Relaxed structures from a DFT study of Ti in place of Al at the 180° domain wall on (11-20) in wurtzite AlN

They can include metastable forms and reference structures, such as a clean host or a free molecule. Learned potentials proposed many of the starting structures, and made any amorphous part.

The defect with the wall at one place (Al119N120Ti, charge +1), relaxed in r2SCAN+rVV10:
240
Lattice="9.9454 0 0 0 10.7515 0 -0.0003 2.6871 23.3518" pbc="T T T"
N 2.796 2.966 0.816
Al 4.711 2.978 0.82
N 7.768 2.966 0.816
Al 9.683 2.978 0.819
N 0.31 4.74 0.816
Al 2.225 4.729 0.82
N 5.282 4.741 0.816
Al 7.197 4.729 0.82
N 2.796 8.342 0.816
N 7.768 8.342 0.816
Al 4.711 8.353 0.82
Al 9.683 8.353 0.82
N 0.31 10.116 0.815
Al 2.225 10.105 0.819
N 5.282 10.117 0.816
Al 7.197 10.105 0.819
N 2.808 0.274 2.347
Al 4.698 0.272 2.339
N 7.78 0.274 2.347
Al 9.67 0.272 2.336
N 0.321 2.057 2.346
Al 2.211 2.059 2.339
N 5.293 2.057 2.348
Al 7.184 2.059 2.339
N 2.807 5.649 2.348
Al 4.697 5.648 2.34
N 7.78 5.649 2.347
Al 9.67 5.648 2.339
N 0.321 7.432 2.346
Al 2.211 7.434 2.339
N 5.294 7.433 2.348
Al 7.184 7.434 2.339
N 2.803 2.957 3.897
Al 4.701 2.959 3.893
N 7.776 2.957 3.896
Al 9.673 2.959 3.891
N 0.317 4.749 3.896
Al 2.215 4.749 3.893
N 5.29 4.75 3.897
Al 7.187 4.749 3.893
N 2.804 8.333 3.897
Al 4.701 8.334 3.894
N 7.776 8.333 3.896
Al 9.673 8.333 3.891
N 0.318 10.124 3.892
Al 2.215 10.124 3.891
N 5.29 10.125 3.897
Al 7.186 10.124 3.891
N 0.318 2.06 5.447
Al 2.216 2.062 5.441
N 5.29 2.061 5.45
Al 7.187 2.062 5.44
N 2.804 5.646 5.449
Al 4.702 5.645 5.443
N 7.777 5.645 5.449
Al 9.674 5.645 5.439
N 0.318 7.436 5.446
Al 2.216 7.437 5.441
N 5.29 7.437 5.45
Al 7.187 7.436 5.441
N 2.804 11.022 5.448
Al 4.702 11.021 5.441
N 7.776 11.021 5.447
Al 9.673 11.021 5.431
N 2.802 2.956 7.003
Al 4.7 2.959 6.991
N 7.776 2.956 7.001
Al 9.672 2.962 6.982
N 0.317 4.749 6.998
Al 2.215 4.749 6.992
N 5.288 4.75 7.002
Al 7.185 4.749 6.99
N 2.802 8.333 7.003
Al 4.7 8.332 6.992
N 7.775 8.333 7
Al 9.672 8.332 6.985
N 0.318 10.125 6.99
Al 2.216 10.123 6.984
N 5.287 10.126 7.003
Al 7.182 10.121 6.984
Al 2.212 2.065 8.549
Al 7.177 2.061 8.543
N 7.779 5.649 8.549
Al 9.669 5.647 8.54
N 0.323 7.43 8.541
Al 2.214 7.43 8.545
Al 7.179 7.432 8.544
Al 4.701 11.025 8.548
N 7.777 11.024 8.546
Al 9.657 11.036 8.504
N 0.318 2.059 8.55
N 5.29 2.058 8.552
N 2.807 5.647 8.552
Al 4.697 5.646 8.55
N 5.291 7.435 8.553
N 2.805 11.027 8.551
Al 9.666 3.008 10.042
N 0.305 10.099 10.043
Al 2.25 10.092 10.05
N 2.792 2.962 10.089
Al 4.71 2.979 10.072
N 7.762 2.969 10.079
Al 2.226 4.733 10.076
N 5.278 4.742 10.085
Al 7.19 4.739 10.072
N 0.309 4.752 10.08
N 2.793 8.338 10.087
Al 4.715 8.348 10.078
N 7.769 8.337 10.081
Al 9.673 8.312 10.062
N 5.282 10.12 10.091
Al 7.194 10.097 10.06
N 4.819 2.046 11.716
Al 2.906 2.065 11.726
Al 7.832 2.07 11.714
N 9.784 2.103 11.713
Al 0.41 5.664 11.721
N 2.324 5.652 11.718
Al 5.382 5.663 11.722
N 7.298 5.653 11.715
Al 2.901 7.412 11.724
N 4.812 7.429 11.716
Al 7.863 7.416 11.723
N 9.784 7.433 11.717
Ti 0.349 11.036 11.707
N 2.294 11.03 11.718
Al 5.403 11.039 11.721
N 7.351 11.025 11.706
N 7.287 2.963 13.25
N 4.801 4.746 13.249
Al 7.879 4.755 13.25
Al 5.393 8.328 13.248
N 4.806 10.126 13.241
Al 0.433 2.989 13.279
N 2.316 2.961 13.252
Al 5.393 2.963 13.254
Al 2.913 4.754 13.251
N 9.772 4.756 13.254
Al 0.432 8.296 13.261
N 2.316 8.335 13.251
N 7.285 8.334 13.251
Al 2.918 10.11 13.271
Al 7.852 10.113 13.268
N 9.768 10.099 13.29
Al 2.912 2.064 14.814
N 4.806 2.063 14.8
Al 7.876 2.064 14.81
N 9.778 2.062 14.799
Al 0.421 5.645 14.817
N 2.317 5.644 14.801
Al 5.392 5.645 14.809
N 7.289 5.644 14.8
Al 2.91 7.432 14.814
N 4.804 7.439 14.799
Al 7.876 7.433 14.813
N 9.775 7.434 14.808
Al 0.43 11.032 14.848
N 2.321 11.02 14.801
Al 5.39 11.025 14.813
N 7.29 11.022 14.802
Al 0.419 2.96 16.367
N 2.316 2.957 16.353
Al 5.392 2.959 16.361
N 7.29 2.957 16.352
Al 2.906 4.749 16.361
N 4.803 4.749 16.352
Al 7.876 4.75 16.36
N 9.775 4.747 16.355
Al 0.42 8.331 16.366
N 2.317 8.333 16.353
Al 5.392 8.332 16.36
N 7.29 8.334 16.353
Al 2.909 10.122 16.367
N 4.804 10.125 16.351
Al 7.876 10.124 16.366
N 9.775 10.124 16.363
Al 2.906 2.062 17.913
N 4.803 2.061 17.904
Al 7.877 2.061 17.913
N 9.775 2.059 17.906
Al 0.418 5.645 17.914
N 2.316 5.645 17.904
Al 5.391 5.645 17.911
N 7.288 5.645 17.904
Al 2.905 7.436 17.913
N 4.802 7.437 17.904
Al 7.877 7.436 17.913
N 9.775 7.436 17.906
Al 0.419 11.021 17.922
N 2.316 11.021 17.905
Al 5.391 11.021 17.913
N 7.288 11.022 17.906
Al 0.419 2.958 19.461
N 2.316 2.957 19.456
Al 5.391 2.958 19.46
N 7.289 2.957 19.456
Al 2.905 4.748 19.46
N 4.802 4.749 19.456
Al 7.877 4.748 19.46
N 9.775 4.749 19.457
Al 0.419 8.332 19.462
N 2.316 8.332 19.457
Al 5.391 8.333 19.459
N 7.289 8.332 19.457
Al 2.906 10.123 19.461
N 4.803 10.125 19.456
Al 7.877 10.123 19.462
N 9.774 10.124 19.46
Al 0.422 5.647 21.014
N 2.312 5.649 21.006
Al 5.395 5.647 21.014
N 7.285 5.649 21.006
Al 2.909 7.434 21.014
N 4.799 7.432 21.006
Al 7.881 7.434 21.014
N 9.771 7.432 21.007
Al 0.422 11.023 21.016
N 2.312 11.025 21.006
Al 5.395 11.023 21.014
N 7.285 11.025 21.006
Al 2.909 12.81 21.014
N 4.799 12.808 21.005
Al 7.881 12.81 21.014
N 9.771 12.808 21.006
Al 0.409 2.977 22.533
N 2.324 2.966 22.537
Al 5.381 2.977 22.533
N 7.296 2.965 22.537
Al 2.895 4.729 22.533
N 4.81 4.74 22.537
Al 7.868 4.728 22.533
N 9.783 4.74 22.537
N 2.324 8.341 22.537
N 7.296 8.341 22.537
Al 0.409 8.352 22.534
Al 5.381 8.353 22.533
Al 2.895 10.104 22.534
N 4.81 10.116 22.537
Al 7.868 10.104 22.534
N 9.783 10.115 22.538

The defect with the wall at one place (Al119N120Ti, charge +1), relaxed in r2SCAN+rVV10:
240
Lattice="9.9454 0 0 0 10.7515 0 -0.0003 2.6871 23.3518" pbc="T T T"
N 2.803 2.966 0.818
Al 4.718 2.978 0.822
N 7.776 2.966 0.818
Al 9.691 2.978 0.821
N 0.317 4.74 0.818
Al 2.232 4.729 0.822
N 5.29 4.741 0.818
Al 7.204 4.729 0.822
N 2.803 8.342 0.818
N 7.776 8.342 0.818
Al 4.718 8.353 0.822
Al 9.691 8.353 0.822
N 0.317 10.116 0.817
Al 2.232 10.105 0.821
N 5.289 10.117 0.818
Al 7.204 10.105 0.821
N 2.815 0.274 2.349
Al 4.705 0.272 2.341
N 7.787 0.274 2.349
Al 9.678 0.272 2.338
N 0.328 2.057 2.349
Al 2.219 2.059 2.341
N 5.301 2.057 2.349
Al 7.191 2.059 2.341
N 2.815 5.649 2.349
Al 4.705 5.648 2.341
N 7.787 5.649 2.349
Al 9.678 5.648 2.341
N 0.328 7.432 2.349
Al 2.219 7.434 2.341
N 5.301 7.433 2.35
Al 7.191 7.434 2.341
N 2.811 2.957 3.898
Al 4.708 2.958 3.895
N 7.784 2.957 3.898
Al 9.681 2.958 3.893
N 0.325 4.749 3.898
Al 2.222 4.749 3.895
N 5.297 4.75 3.899
Al 7.194 4.749 3.895
N 2.811 8.333 3.898
Al 4.708 8.334 3.896
N 7.784 8.333 3.898
Al 9.681 8.333 3.893
N 0.325 10.124 3.894
Al 2.223 10.124 3.893
N 5.297 10.125 3.899
Al 7.194 10.124 3.893
N 0.325 2.06 5.449
Al 2.223 2.062 5.442
Al 7.194 2.062 5.442
Al 4.709 5.645 5.444
Al 9.681 5.645 5.441
N 0.325 7.436 5.449
Al 2.223 7.436 5.442
Al 7.194 7.436 5.442
N 2.811 11.022 5.449
Al 4.709 11.022 5.442
N 7.783 11.022 5.45
Al 9.68 11.021 5.433
N 5.297 2.061 5.451
N 2.811 5.646 5.451
N 7.784 5.645 5.451
N 5.297 7.437 5.452
N 2.809 2.957 7.003
Al 4.707 2.959 6.994
N 7.784 2.957 7.002
Al 9.68 2.96 6.988
N 0.325 4.747 7
Al 2.223 4.75 6.995
N 5.297 4.749 7.003
Al 7.193 4.75 6.994
N 2.81 8.334 7.002
Al 4.707 8.332 6.995
N 7.783 8.334 7.002
Al 9.68 8.331 6.989
N 0.325 10.124 6.992
Al 2.224 10.124 6.989
N 5.296 10.125 7.004
Al 7.191 10.122 6.988
Al 2.223 2.064 8.545
Al 7.187 2.065 8.541
Al 4.707 5.645 8.546
Al 9.679 5.645 8.538
N 0.325 7.434 8.547
Al 2.224 7.433 8.542
Al 7.19 7.433 8.54
Al 4.709 11.025 8.542
Al 9.67 11.031 8.507
N 0.322 2.062 8.556
N 5.294 2.063 8.555
N 2.81 5.644 8.555
N 7.782 5.644 8.554
N 5.295 7.439 8.556
N 2.81 11.022 8.553
N 7.779 11.021 8.554
N 2.812 2.963 10.105
Al 4.706 2.963 10.101
N 7.783 2.961 10.102
Al 9.667 2.989 10.076
N 5.299 4.746 10.106
N 0.328 4.756 10.101
Al 2.22 4.755 10.105
Al 7.187 4.754 10.105
N 2.815 8.334 10.104
Al 4.707 8.328 10.107
N 7.784 8.335 10.104
Al 9.668 8.296 10.094
N 0.332 10.098 10.064
Al 2.248 10.113 10.086
N 5.294 10.126 10.113
Al 7.182 10.11 10.083
N 5.281 2.046 11.639
N 0.316 2.103 11.642
Al 2.268 2.07 11.641
Al 7.193 2.066 11.628
N 2.801 5.652 11.64
Al 4.718 5.663 11.633
N 7.776 5.652 11.637
Al 9.69 5.664 11.634
N 0.316 7.433 11.638
Al 2.237 7.416 11.633
N 5.287 7.429 11.639
Al 7.199 7.412 11.631
N 2.748 11.025 11.649
Al 4.696 11.039 11.634
N 7.806 11.031 11.636
Ti 9.751 11.036 11.647
Al 0.433 3.008 13.313
N 2.337 2.969 13.276
Al 5.389 2.979 13.284
N 7.308 2.962 13.265
Al 2.91 4.739 13.283
N 4.822 4.742 13.27
Al 7.874 4.733 13.279
N 9.791 4.752 13.276
Al 0.427 8.312 13.293
N 2.331 8.337 13.274
Al 5.384 8.348 13.277
N 7.307 8.338 13.268
Al 2.905 10.097 13.295
N 4.818 10.12 13.264
Al 7.849 10.092 13.304
N 9.796 10.099 13.311
Al 2.923 2.061 14.813
N 4.81 2.058 14.803
Al 7.888 2.065 14.806
N 9.782 2.059 14.805
Al 0.431 5.647 14.815
N 2.321 5.649 14.806
Al 5.403 5.646 14.805
N 7.293 5.647 14.803
Al 2.921 7.432 14.811
N 4.809 7.434 14.802
Al 7.886 7.43 14.809
N 9.777 7.43 14.813
N 2.323 11.024 14.809
Al 5.399 11.025 14.807
N 7.295 11.027 14.804
Al 0.443 11.036 14.851
Al 0.428 2.962 16.373
N 2.324 2.956 16.354
Al 5.401 2.959 16.364
N 7.298 2.956 16.352
Al 2.915 4.749 16.365
N 4.812 4.75 16.352
Al 7.885 4.749 16.363
N 9.783 4.749 16.357
Al 0.428 8.332 16.37
N 2.325 8.333 16.354
Al 5.4 8.332 16.363
N 7.298 8.333 16.352
Al 2.918 10.121 16.37
N 4.814 10.126 16.352
Al 7.884 10.123 16.37
N 9.782 10.125 16.365
Al 2.913 2.062 17.915
N 4.811 2.061 17.905
Al 7.884 2.062 17.913
Al 0.426 5.645 17.916
N 2.324 5.645 17.906
Al 5.399 5.645 17.912
N 7.296 5.646 17.905
Al 2.913 7.436 17.914
N 4.81 7.437 17.905
Al 7.885 7.436 17.913
N 9.782 7.436 17.909
Al 0.427 11.021 17.924
N 2.324 11.021 17.908
Al 5.399 11.021 17.914
N 7.296 11.022 17.907
N 9.783 12.811 17.908
Al 0.427 2.958 19.464
N 2.324 2.957 19.459
Al 5.399 2.958 19.461
N 7.297 2.957 19.458
Al 2.913 4.748 19.462
N 4.81 4.749 19.457
Al 7.885 4.748 19.461
N 9.783 4.749 19.459
Al 0.427 8.332 19.464
N 2.324 8.332 19.459
Al 5.399 8.333 19.461
N 7.296 8.332 19.458
Al 2.914 10.123 19.464
N 4.811 10.125 19.458
Al 7.885 10.124 19.463
N 9.782 10.124 19.463
Al 0.43 5.647 21.016
N 2.32 5.649 21.008
Al 5.402 5.647 21.015
N 7.293 5.649 21.007
Al 2.916 7.434 21.016
N 4.806 7.433 21.007
Al 7.889 7.434 21.016
N 9.779 7.432 21.009
Al 0.43 11.023 21.019
N 2.32 11.025 21.008
Al 5.402 11.023 21.016
N 7.292 11.025 21.008
Al 2.917 12.81 21.016
N 4.806 12.808 21.007
Al 7.889 12.81 21.015
N 9.779 12.808 21.008
Al 0.417 2.977 22.535
N 2.332 2.965 22.539
Al 5.389 2.977 22.535
N 7.304 2.965 22.538
Al 2.903 4.728 22.535
N 4.818 4.74 22.539
Al 7.875 4.728 22.535
N 9.79 4.74 22.539
N 2.332 8.341 22.539
N 7.304 8.341 22.539
Al 0.417 8.352 22.536
Al 5.389 8.353 22.535
Al 2.903 10.104 22.536
N 4.818 10.116 22.539
Al 7.875 10.104 22.535
N 9.79 10.115 22.54

The defect with the wall at one place (Al119N120Ti, charge +1), relaxed in r2SCAN+rVV10:
240
Lattice="9.9454 0 0 0 10.7515 0 -0.0003 2.6871 23.3518" pbc="T T T"
N 2.803 2.966 0.818
Al 4.718 2.978 0.822
N 7.776 2.966 0.819
Al 9.691 2.978 0.822
N 0.317 4.741 0.818
Al 2.232 4.729 0.822
N 5.289 4.741 0.819
Al 7.204 4.729 0.822
N 2.803 8.342 0.819
N 7.776 8.342 0.819
Al 4.718 8.354 0.823
Al 9.691 8.353 0.822
N 0.317 10.116 0.818
Al 2.232 10.105 0.822
N 5.289 10.117 0.818
Al 7.204 10.105 0.822
N 2.814 0.274 2.349
Al 4.705 0.272 2.341
N 7.787 0.274 2.35
Al 9.677 0.272 2.34
N 0.328 2.057 2.349
Al 2.218 2.059 2.341
Al 7.191 2.059 2.342
Al 4.704 5.648 2.342
Al 9.677 5.648 2.341
N 0.328 7.433 2.349
Al 2.218 7.434 2.342
Al 7.191 7.434 2.342
N 5.301 2.058 2.35
N 2.814 5.649 2.35
N 7.787 5.649 2.35
N 5.301 7.433 2.35
N 2.81 2.957 3.899
Al 4.708 2.959 3.896
N 7.783 2.957 3.9
Al 9.68 2.959 3.894
N 0.324 4.749 3.899
Al 2.222 4.749 3.896
N 5.297 4.75 3.9
Al 7.194 4.749 3.896
N 2.81 8.333 3.899
Al 4.707 8.334 3.896
N 7.783 8.333 3.899
Al 9.68 8.333 3.894
N 0.324 10.124 3.896
Al 2.222 10.124 3.894
N 5.296 10.125 3.899
Al 7.193 10.124 3.895
Al 2.222 2.062 5.443
Al 7.193 2.062 5.444
Al 4.708 5.645 5.445
Al 9.68 5.645 5.442
N 0.324 7.436 5.45
Al 2.222 7.437 5.443
Al 7.193 7.436 5.443
Al 4.707 11.022 5.443
Al 9.68 11.022 5.436
N 0.324 2.06 5.451
N 5.296 2.061 5.452
N 2.81 5.646 5.452
N 7.783 5.645 5.452
N 5.296 7.437 5.452
N 2.81 11.022 5.451
N 7.783 11.022 5.451
N 2.808 2.957 7.003
Al 4.706 2.959 6.994
N 7.782 2.957 7.004
Al 9.679 2.961 6.989
N 0.324 4.748 7.001
Al 2.222 4.75 6.995
N 5.295 4.749 7.004
Al 7.192 4.749 6.995
N 2.808 8.334 7.003
Al 4.706 8.332 6.995
N 7.781 8.334 7.004
Al 9.678 8.331 6.99
N 0.323 10.124 6.996
Al 2.222 10.124 6.99
N 5.294 10.125 7.004
Al 7.19 10.123 6.989
Al 2.222 2.065 8.546
Al 7.187 2.065 8.546
Al 4.707 5.644 8.549
Al 9.679 5.645 8.541
N 0.323 7.435 8.549
Al 2.223 7.435 8.545
Al 7.189 7.433 8.543
Al 4.706 11.024 8.543
Al 9.669 11.032 8.512
N 0.321 2.062 8.556
N 5.293 2.062 8.556
N 2.809 5.645 8.554
N 7.782 5.645 8.555
N 5.294 7.438 8.556
N 2.807 11.023 8.553
N 7.779 11.021 8.555
N 2.808 2.959 10.105
Al 4.707 2.963 10.097
N 7.779 2.957 10.109
Al 9.669 2.987 10.074
N 0.323 4.759 10.105
Al 2.223 4.756 10.101
N 5.294 4.751 10.108
Al 7.189 4.756 10.101
N 2.807 8.329 10.108
Al 4.707 8.325 10.102
N 7.779 8.331 10.108
Al 9.669 8.296 10.092
N 0.329 10.109 10.079
Al 2.255 10.116 10.089
N 5.285 10.128 10.111
Al 7.175 10.11 10.077
N 0.336 2.101 11.66
Al 2.253 2.082 11.664
N 5.292 2.056 11.659
Al 7.175 2.089 11.664
N 2.812 5.649 11.658
Al 4.703 5.646 11.663
N 7.786 5.648 11.658
Al 9.675 5.646 11.662
N 0.327 7.436 11.656
Al 2.221 7.432 11.663
N 5.297 7.434 11.658
Al 7.185 7.43 11.663
N 2.785 11.026 11.661
Al 4.697 11.024 11.663
N 7.786 11.023 11.66
Ti 9.713 11.025 11.667
N 2.802 2.969 13.197
Al 4.719 2.982 13.196
N 7.777 2.966 13.192
Al 9.684 3.009 13.218
Al 2.236 4.738 13.192
N 5.288 4.743 13.19
Al 7.201 4.736 13.19
N 0.319 4.755 13.193
N 2.799 8.336 13.194
Al 4.717 8.343 13.19
N 7.777 8.337 13.19
Al 9.686 8.313 13.198
N 0.323 10.097 13.224
Al 2.274 10.101 13.212
N 5.277 10.118 13.191
Al 7.184 10.086 13.211
Al 2.91 2.049 14.84
Al 7.871 2.04 14.837
N 4.822 2.055 14.823
N 9.793 2.054 14.823
Al 0.423 5.666 14.842
N 2.336 5.653 14.826
Al 5.39 5.664 14.836
N 7.306 5.651 14.824
Al 2.909 7.414 14.84
N 4.822 7.43 14.823
Al 7.872 7.412 14.842
N 9.79 7.426 14.831
N 2.337 11.031 14.828
Al 5.387 11.044 14.84
N 7.306 11.025 14.82
Al 0.434 11.054 14.874
Al 0.432 2.963 16.365
N 2.321 2.961 16.357
Al 5.405 2.961 16.36
N 7.295 2.959 16.355
Al 2.919 4.747 16.36
N 4.809 4.745 16.356
Al 7.889 4.746 16.358
N 9.78 4.745 16.357
Al 0.432 8.334 16.363
N 2.322 8.338 16.356
Al 5.404 8.334 16.359
N 7.294 8.338 16.357
Al 2.922 10.12 16.367
N 4.809 10.122 16.356
Al 7.888 10.121 16.361
N 9.781 10.12 16.362
Al 2.915 2.061 17.917
N 4.812 2.061 17.905
Al 7.886 2.061 17.916
N 9.784 2.06 17.906
Al 0.427 5.645 17.916
N 2.325 5.644 17.906
Al 5.4 5.645 17.915
N 7.298 5.644 17.905
Al 2.914 7.435 17.916
N 4.811 7.437 17.905
Al 7.886 7.436 17.916
N 9.784 7.437 17.907
Al 0.428 11.022 17.924
N 2.325 11.021 17.907
Al 5.401 11.022 17.916
N 7.298 11.02 17.905
Al 0.427 2.958 19.462
N 2.324 2.957 19.459
Al 5.4 2.958 19.461
N 7.297 2.957 19.458
Al 2.913 4.748 19.461
N 4.811 4.749 19.458
Al 7.886 4.748 19.461
N 9.783 4.749 19.459
Al 0.427 8.332 19.463
N 2.325 8.333 19.459
Al 5.4 8.333 19.461
N 7.297 8.332 19.459
Al 2.914 10.124 19.463
N 4.811 10.125 19.458
Al 7.885 10.123 19.462
N 9.783 10.124 19.461
Al 0.43 5.647 21.016
N 2.32 5.649 21.008
Al 5.403 5.647 21.016
N 7.293 5.649 21.008
Al 2.917 7.434 21.016
N 4.807 7.433 21.008
Al 7.889 7.434 21.016
N 9.779 7.432 21.008
Al 0.43 11.023 21.018
N 2.321 11.025 21.008
Al 5.403 11.023 21.016
N 7.293 11.025 21.008
Al 2.917 12.81 21.016
N 4.807 12.808 21.008
Al 7.889 12.81 21.016
N 9.779 12.808 21.008
Al 0.417 2.977 22.535
N 2.332 2.965 22.539
Al 5.389 2.977 22.535
N 7.304 2.965 22.539
Al 2.903 4.728 22.535
N 4.818 4.74 22.539
Al 7.875 4.728 22.535
N 9.79 4.74 22.539
N 2.332 8.341 22.539
N 7.304 8.341 22.539
Al 0.417 8.352 22.536
Al 5.389 8.353 22.535
Al 2.903 10.104 22.536
N 4.818 10.116 22.539
Al 7.875 10.104 22.536
N 9.79 10.115 22.54

The defect with the wall at one place (Al119N120Ti, charge +1), relaxed in r2SCAN+rVV10:
240
Lattice="9.9454 0 0 0 10.7515 0 -0.0003 2.6871 23.3518" pbc="T T T"
N 2.804 2.966 0.818
Al 4.719 2.978 0.822
N 7.776 2.966 0.818
Al 9.691 2.978 0.822
N 0.317 4.741 0.819
Al 2.232 4.729 0.822
N 5.29 4.741 0.819
Al 7.205 4.729 0.822
N 2.804 8.342 0.819
N 7.776 8.342 0.819
Al 4.719 8.354 0.823
Al 9.691 8.353 0.822
N 0.317 10.116 0.817
Al 2.233 10.105 0.822
N 5.29 10.117 0.818
Al 7.205 10.105 0.822
N 2.815 0.274 2.349
Al 4.705 0.273 2.341
N 7.787 0.274 2.35
Al 9.677 0.272 2.339
N 0.328 2.057 2.349
Al 2.219 2.059 2.341
Al 7.191 2.059 2.342
Al 4.705 5.648 2.342
Al 9.677 5.648 2.341
N 0.328 7.433 2.349
Al 2.219 7.434 2.341
Al 7.191 7.434 2.342
N 5.301 2.058 2.35
N 2.815 5.649 2.35
N 7.787 5.649 2.35
N 5.301 7.433 2.35
N 2.81 2.957 3.899
Al 4.707 2.959 3.896
N 7.783 2.957 3.9
Al 9.68 2.959 3.894
N 0.324 4.749 3.899
Al 2.222 4.749 3.896
N 5.296 4.75 3.9
Al 7.194 4.749 3.896
N 2.81 8.333 3.899
Al 4.707 8.334 3.896
N 7.783 8.333 3.9
Al 9.68 8.333 3.894
N 0.324 10.124 3.896
Al 2.222 10.124 3.894
N 5.296 10.125 3.899
Al 7.193 10.124 3.894
Al 2.222 2.062 5.443
Al 7.193 2.062 5.443
Al 4.707 5.645 5.445
Al 9.68 5.645 5.442
Al 2.222 7.437 5.443
Al 7.193 7.436 5.443
Al 4.707 11.022 5.443
Al 9.679 11.022 5.435
N 0.323 2.06 5.45
N 5.296 2.061 5.452
N 2.81 5.646 5.452
N 7.782 5.646 5.452
N 0.324 7.437 5.45
N 5.296 7.437 5.452
N 2.81 11.022 5.45
N 7.782 11.022 5.451
N 2.807 2.957 7.003
Al 4.705 2.959 6.994
N 7.782 2.957 7.004
Al 9.678 2.961 6.988
N 0.323 4.749 7.002
N 5.295 4.749 7.004
Al 7.191 4.75 6.995
Al 2.221 4.75 6.995
N 2.808 8.334 7.003
Al 4.705 8.332 6.996
N 7.781 8.334 7.004
Al 9.677 8.331 6.99
N 0.323 10.124 6.995
Al 2.222 10.124 6.99
N 5.294 10.125 7.004
Al 7.189 10.123 6.989
Al 2.221 2.065 8.545
Al 7.186 2.066 8.545
Al 4.705 5.645 8.548
Al 9.677 5.645 8.541
N 0.322 7.435 8.549
Al 2.222 7.434 8.544
Al 7.188 7.433 8.543
Al 4.706 11.025 8.543
Al 9.668 11.033 8.51
N 0.32 2.062 8.556
N 5.292 2.062 8.556
N 2.808 5.645 8.554
N 7.781 5.645 8.555
N 5.293 7.438 8.556
N 2.806 11.023 8.552
N 7.778 11.021 8.555
N 2.806 2.96 10.105
Al 4.706 2.962 10.099
N 7.778 2.958 10.108
Al 9.668 2.986 10.075
N 0.321 4.758 10.105
Al 2.222 4.756 10.103
N 5.292 4.75 10.108
Al 7.188 4.758 10.104
N 2.806 8.329 10.107
Al 4.706 8.325 10.105
N 7.778 8.333 10.108
Al 9.668 8.295 10.095
N 0.329 10.109 10.076
Al 2.255 10.117 10.089
N 5.285 10.127 10.111
Al 7.175 10.111 10.079
N 0.329 2.101 11.66
Al 2.255 2.082 11.659
N 5.286 2.06 11.661
Al 7.176 2.092 11.659
N 2.805 5.644 11.661
Al 4.704 5.644 11.659
N 7.78 5.645 11.661
Al 9.676 5.644 11.659
N 0.319 7.442 11.661
Al 2.221 7.434 11.659
N 5.292 7.438 11.661
Al 7.186 7.433 11.659
N 2.779 11.02 11.662
Al 4.699 11.021 11.66
N 7.786 11.02 11.661
Ti 9.715 11.022 11.66
N 2.813 2.964 13.214
Al 4.705 2.965 13.226
N 7.784 2.961 13.211
Al 9.666 2.988 13.25
N 5.298 4.747 13.21
N 0.327 4.755 13.213
Al 2.22 4.754 13.221
Al 7.186 4.754 13.221
N 2.812 8.333 13.212
Al 4.704 8.327 13.22
N 7.783 8.335 13.212
Al 9.667 8.298 13.23
N 0.335 10.104 13.246
Al 2.252 10.113 13.237
N 5.292 10.124 13.209
Al 7.175 10.108 13.247
Al 2.237 2.046 14.749
Al 7.199 2.043 14.748
N 0.319 2.055 14.743
N 5.288 2.054 14.744
N 2.804 5.652 14.745
Al 4.718 5.664 14.745
N 7.778 5.651 14.744
N 5.288 7.43 14.743
Al 7.2 7.411 14.75
N 2.802 11.031 14.749
N 7.778 11.029 14.745
Al 9.691 5.665 14.753
N 0.319 7.427 14.751
Al 2.236 7.414 14.75
Al 4.718 11.044 14.751
Al 9.686 11.054 14.784
Al 0.423 2.98 16.394
N 2.336 2.965 16.376
Al 5.391 2.979 16.39
N 7.308 2.963 16.374
Al 2.907 4.73 16.389
N 4.822 4.742 16.375
Al 7.877 4.728 16.389
N 9.793 4.74 16.377
N 2.335 8.342 16.376
N 7.306 8.338 16.375
Al 0.421 8.352 16.393
Al 5.39 8.351 16.388
Al 2.909 10.103 16.394
N 4.823 10.118 16.375
Al 7.872 10.1 16.396
N 9.79 10.115 16.385
Al 0.432 5.647 17.911
N 2.322 5.649 17.907
Al 5.404 5.647 17.91
N 7.295 5.648 17.907
Al 2.919 7.434 17.911
N 4.809 7.433 17.908
Al 7.891 7.433 17.911
N 9.781 7.432 17.909
Al 0.433 11.023 17.918
N 2.323 11.025 17.909
Al 5.404 11.023 17.912
N 7.295 11.025 17.91
Al 2.919 12.811 17.911
N 4.809 12.809 17.907
Al 7.891 12.81 17.91
N 9.782 12.807 17.908
Al 0.429 2.958 19.464
N 2.326 2.956 19.457
Al 5.402 2.958 19.463
N 7.299 2.956 19.457
Al 2.915 4.748 19.463
N 4.813 4.75 19.457
Al 7.888 4.747 19.463
N 9.785 4.749 19.458
Al 0.429 8.333 19.465
N 2.326 8.332 19.458
Al 5.402 8.333 19.463
N 7.299 8.331 19.457
Al 2.916 10.123 19.465
N 4.813 10.125 19.458
Al 7.888 10.123 19.465
N 9.785 10.125 19.46
Al 0.431 5.647 21.016
N 2.321 5.649 21.008
Al 5.404 5.647 21.015
N 7.294 5.649 21.008
Al 2.917 7.434 21.015
N 4.808 7.432 21.008
Al 7.89 7.434 21.015
N 9.78 7.432 21.008
Al 0.431 11.023 21.017
N 2.322 11.025 21.008
Al 5.404 11.023 21.016
N 7.294 11.025 21.009
Al 2.918 12.81 21.015
N 4.808 12.808 21.008
Al 7.89 12.81 21.015
N 9.78 12.808 21.008
Al 0.418 2.977 22.535
N 2.333 2.965 22.539
Al 5.39 2.977 22.535
N 7.305 2.965 22.539
Al 2.904 4.728 22.535
N 4.819 4.74 22.539
Al 7.876 4.728 22.535
N 9.791 4.74 22.539
N 2.333 8.341 22.539
N 7.305 8.341 22.539
Al 0.417 8.352 22.536
Al 5.39 8.353 22.535
Al 2.904 10.104 22.536
N 4.819 10.116 22.54
Al 7.876 10.104 22.536
N 9.791 10.115 22.54
